Relaxed structures: Hg0.25Cd0.75Te/MgSe0.75Te0.25 on Zn0.5625Cd0.4375Te(001)

Each layer is strained to the substrate's lattice, and an alloy is one quasirandom cell.

A superlattice of the two layers (Cd17Hg7Mg24Se18Te30), relaxed in r2SCAN:
96
Lattice="8.8813 0 0 0 8.8813 0 0 0 37.8438" pbc="T T T"
Cd 8.873 4.427 0.736
Hg 0.019 0.016 0.828
Cd 4.447 4.343 0.821
Cd 4.418 0.095 0.854
Te 6.663 0.018 2.534
Te 2.195 4.416 2.498
Te 6.686 4.418 2.507
Te 2.212 0.02 2.568
Hg 2.22 6.636 4.237
Cd 6.663 6.65 4.217
Hg 2.195 2.242 4.287
Cd 6.683 2.228 4.26
Te 4.452 2.225 5.972
Te 8.866 2.225 6.016
Te 4.453 6.656 5.957
Te 8.87 6.657 5.963
Cd 4.442 4.444 7.694
Cd 8.88 4.457 7.711
Cd 0.001 8.866 7.705
Cd 4.44 8.877 7.687
Te 6.656 4.445 9.422
Te 2.225 4.454 9.417
Te 2.225 8.873 9.417
Te 6.656 8.877 9.419
Hg 2.218 2.223 11.147
Cd 6.66 2.221 11.136
Cd 6.66 6.661 11.145
Cd 2.221 6.664 11.154
Te 4.451 2.23 12.87
Te 8.871 2.236 12.87
Te 8.879 6.648 12.865
Te 4.443 6.654 12.864
Hg 8.874 0.001 14.587
Cd 0.005 4.446 14.615
Cd 4.44 4.447 14.602
Cd 4.458 8.878 14.57
Te 2.228 4.449 16.331
Te 6.657 4.449 16.327
Te 2.236 8.874 16.278
Te 6.65 8.874 16.322
Hg 2.245 2.191 18.023
Cd 6.645 2.221 18.031
Hg 2.228 6.692 18.049
Cd 6.659 6.661 18.058
Te 0.002 2.191 19.718
Te 4.445 2.187 19.783
Te 0.002 6.696 19.779
Te 4.444 6.694 19.796
Mg 0.112 4.414 21.33
Mg 8.871 0.035 21.443
Mg 4.33 4.436 21.384
Mg 4.455 0.003 21.5
Se 2.196 0.028 22.812
Se 2.196 4.412 22.836
Se 6.69 0.033 22.883
Te 6.687 4.411 22.868
Mg 2.109 6.671 24.134
Mg 2.209 2.207 24.238
Mg 6.787 6.771 24.322
Mg 6.677 2.115 24.43
Se 0.073 2.202 25.709
Se 4.374 2.202 25.684
Se 0.076 6.679 25.717
Te 4.38 6.676 25.695
Mg 0.141 0.007 27.102
Mg 0.126 4.433 27.074
Mg 4.309 0.116 27.195
Mg 4.316 4.323 27.166
Se 2.199 0.018 28.644
Te 6.686 0.016 28.622
Se 2.198 4.423 28.639
Te 6.684 4.426 28.615
Mg 2.205 2.208 30.026
Mg 2.224 6.675 29.997
Mg 6.66 6.658 30.245
Mg 6.668 2.225 30.273
Se 0.074 2.2 31.479
Se 4.363 2.198 31.484
Se 0.078 6.683 31.478
Se 4.365 6.682 31.48
Mg 0.142 4.431 32.775
Mg 4.293 4.441 32.799
Mg 0.042 0.015 32.861
Mg 4.395 8.879 32.89
Se 6.675 0.026 34.19
Te 6.671 4.418 34.22
Se 2.202 0.021 34.285
Se 2.203 4.417 34.302
Mg 2.099 6.669 35.595
Mg 2.214 2.206 35.701
Mg 6.788 6.787 35.651
Mg 6.662 2.099 35.754
Se 0.007 2.209 37.072
Se 4.428 2.199 37.074
Se 0.014 6.673 37.098
Te 4.43 6.679 37.095
